Relaxed surfaces of TeMnBi2Se2O14 (P-31c)

Miller indices refer to the conventional cell with roughly a = 5.1 Å, c = 24.1 Å. A slab's termination, or an adsorbate's site, needn't be the most stable one. Unless it was free, the lattice is the bulk crystal's, which may come from another functional.

A (0001) slab (8 Bi, 4 Mn, 56 O, 8 Se and 4 Te atoms), relaxed in r2SCAN+rVV10:
80
Lattice="5.0993 0 0 0 8.8356 0 0 0 39.1567" pbc="T T F"
O 5.088 2.948 7.158
O 2.539 7.366 7.158
Se 5.088 2.947 8.738
Se 2.538 7.365 8.738
O 4.358 1.599 9.428
O 1.52 2.989 9.431
O 4.284 4.252 9.43
O 1.809 6.016 9.428
O 4.07 7.407 9.431
O 1.735 8.67 9.43
Bi 2.539 1.474 10.679
Bi 5.088 5.892 10.679
O 0.602 1.494 12.358
O 3.525 3.142 12.358
O 0.94 4.204 12.358
O 3.152 5.912 12.358
O 0.975 7.559 12.358
O 3.49 8.622 12.358
Te 5.089 0.001 13.424
Mn 5.089 2.946 13.421
Te 2.54 4.419 13.424
Mn 2.54 7.364 13.421
O 4.459 1.493 14.48
O 1.564 3.127 14.48
O 4.147 4.22 14.48
O 1.909 5.911 14.48
O 4.114 7.545 14.48
O 1.597 8.637 14.48
Bi 2.541 1.473 16.172
Bi 5.09 5.891 16.172
O 0.64 1.565 17.336
O 3.57 3.073 17.336
O 0.862 4.198 17.336
O 3.19 5.983 17.336
O 1.021 7.491 17.336
O 3.412 8.616 17.336
Se 5.091 2.945 18.028
Se 2.541 7.363 18.028
O 2.541 1.473 19.541
O 5.091 5.891 19.541
O 5.092 2.945 19.615
O 2.542 7.363 19.615
Se 2.542 1.472 21.129
Se 5.092 5.89 21.129
O 1.671 0.219 21.82
O 4.063 1.345 21.821
O 1.893 2.853 21.821
O 4.221 4.637 21.82
O 1.513 5.762 21.821
O 4.443 7.271 21.821
Bi 5.092 2.945 22.985
Bi 2.543 7.363 22.985
O 3.486 0.198 24.677
O 0.97 1.291 24.676
O 3.174 2.924 24.677
O 0.936 4.616 24.677
O 3.519 5.709 24.676
O 0.624 7.342 24.677
Mn 2.544 1.472 25.736
Te 2.544 4.417 25.733
Mn 5.093 5.89 25.736
Te 5.093 8.834 25.733
O 1.594 0.214 26.798
O 4.108 1.276 26.799
O 1.931 2.923 26.799
O 4.143 4.632 26.798
O 1.558 5.694 26.799
O 4.481 7.341 26.799
Bi 5.094 2.944 28.477
Bi 2.544 7.362 28.477
O 3.349 0.166 29.726
O 1.013 1.428 29.726
O 3.275 2.819 29.728
O 0.799 4.583 29.726
O 3.563 5.846 29.726
O 0.725 7.237 29.728
Se 2.545 1.47 30.419
Se 5.095 5.888 30.419
O 2.544 1.469 31.999
O 5.094 5.887 31.999

A (0001) slab (16 Bi, 8 Mn, 112 O, 16 Se and 8 Te atoms), relaxed in r2SCAN+rVV10 with the first 84 atoms held:
160
Lattice="5.0993 0 0 0 8.8356 0 0 0 63.7818" pbc="T T F"
O 2.541 1.473 19.543
O 5.091 5.891 19.543
O 5.091 2.945 19.614
O 2.542 7.363 19.614
Se 2.541 1.472 21.13
Se 5.091 5.89 21.13
O 1.671 0.218 21.821
O 4.061 1.346 21.822
O 1.89 2.852 21.822
O 4.221 4.636 21.821
O 1.512 5.764 21.822
O 4.439 7.27 21.822
Bi 5.09 2.946 22.987
Bi 2.54 7.363 22.987
O 3.483 0.204 24.676
O 0.968 1.289 24.675
O 3.166 2.925 24.676
O 0.934 4.621 24.676
O 3.518 5.707 24.675
O 0.616 7.343 24.676
Te 5.089 0.001 25.735
Mn 2.54 1.473 25.735
Te 2.54 4.418 25.735
Mn 5.089 5.891 25.735
O 1.596 0.204 26.793
O 4.111 1.289 26.794
O 1.913 2.925 26.793
O 4.146 4.621 26.793
O 1.562 5.707 26.794
O 4.463 7.343 26.793
Bi 5.089 2.946 28.482
Bi 2.539 7.363 28.482
O 3.408 0.218 29.648
O 1.018 1.346 29.647
O 3.19 2.852 29.647
O 0.858 4.636 29.648
O 3.567 5.764 29.647
O 0.64 7.27 29.647
Se 2.538 1.472 30.34
Se 5.088 5.89 30.34
O 2.538 1.473 31.927
O 5.087 2.945 31.855
O 5.087 5.891 31.927
O 2.537 7.363 31.855
Se 5.086 2.946 33.442
Se 2.537 7.363 33.442
O 4.435 1.566 34.135
O 1.508 3.071 34.135
O 4.217 4.2 34.133
O 1.886 5.983 34.135
O 4.057 7.489 34.135
O 1.667 8.618 34.133
Bi 2.536 1.472 35.3
Bi 5.086 5.89 35.3
O 0.612 1.492 36.989
O 3.514 3.129 36.988
O 0.93 4.214 36.989
O 3.162 5.91 36.989
O 0.964 7.546 36.988
O 3.479 8.632 36.989
Te 5.085 -0.001 38.047
Mn 5.085 2.945 38.047
Te 2.536 4.417 38.047
Mn 2.536 7.362 38.047
O 4.459 1.492 39.106
O 1.558 3.129 39.107
O 4.142 4.214 39.106
O 1.909 5.91 39.106
O 4.107 7.546 39.107
O 1.592 8.632 39.106
Bi 2.535 1.472 40.794
Bi 5.085 5.89 40.794
O 0.636 1.566 41.96
O 3.563 3.071 41.96
O 0.854 4.2 41.961
O 3.186 5.983 41.96
O 1.014 7.489 41.96
O 3.404 8.618 41.961
Se 5.084 2.946 42.652
Se 2.534 7.363 42.652
O 2.533 1.473 44.168
O 5.083 2.945 44.239
O 5.083 5.891 44.168
O 2.534 7.363 44.239
O 5.094 2.947 7.157
O 2.544 7.364 7.157
Se 5.092 2.946 8.737
Se 2.542 7.363 8.737
O 4.363 1.597 9.428
O 1.524 2.988 9.431
O 4.288 4.25 9.43
O 1.813 6.015 9.428
O 4.074 7.406 9.431
O 1.739 8.668 9.43
Bi 2.542 1.472 10.677
Bi 5.092 5.89 10.677
O 0.603 1.493 12.355
O 3.527 3.141 12.355
O 0.942 4.201 12.356
O 3.153 5.91 12.355
O 0.977 7.559 12.355
O 3.492 8.619 12.356
Te 5.091 0 13.421
Mn 5.091 2.944 13.418
Te 2.541 4.417 13.421
Mn 2.541 7.362 13.418
O 4.46 1.492 14.478
O 1.566 3.125 14.478
O 4.149 4.218 14.477
O 1.911 5.91 14.478
O 4.116 7.542 14.478
O 1.6 8.636 14.477
Bi 2.541 1.472 16.169
Bi 5.09 5.89 16.169
O 0.641 1.565 17.334
O 3.57 3.072 17.335
O 0.86 4.199 17.334
O 3.191 5.983 17.334
O 1.02 7.49 17.335
O 3.41 8.617 17.334
Se 5.09 2.945 18.027
Se 2.541 7.363 18.027
Se 2.535 1.472 45.755
Se 5.084 5.89 45.755
O 1.665 0.219 46.447
O 4.055 1.346 46.447
O 1.884 2.853 46.448
O 4.215 4.636 46.447
O 1.506 5.764 46.447
O 4.434 7.27 46.448
Bi 5.084 2.945 47.613
Bi 2.534 7.363 47.613
O 3.476 0.199 49.305
O 0.959 1.293 49.304
O 3.165 2.926 49.304
O 0.926 4.617 49.305
O 3.509 5.711 49.304
O 0.615 7.344 49.304
Te 5.084 0 50.361
Mn 2.534 1.473 50.363
Te 2.534 4.418 50.361
Mn 5.083 5.891 50.363
O 1.583 0.216 51.426
O 4.098 1.277 51.427
O 1.922 2.925 51.427
O 4.133 4.634 51.426
O 1.548 5.695 51.427
O 4.472 7.343 51.427
Bi 5.083 2.946 53.104
Bi 2.533 7.364 53.104
O 3.337 0.168 54.352
O 1.001 1.429 54.35
O 3.262 2.821 54.354
O 0.787 4.585 54.352
O 3.551 5.847 54.35
O 0.712 7.239 54.354
Se 2.533 1.472 55.045
Se 5.082 5.89 55.045
O 2.531 1.471 56.624
O 5.081 5.889 56.624
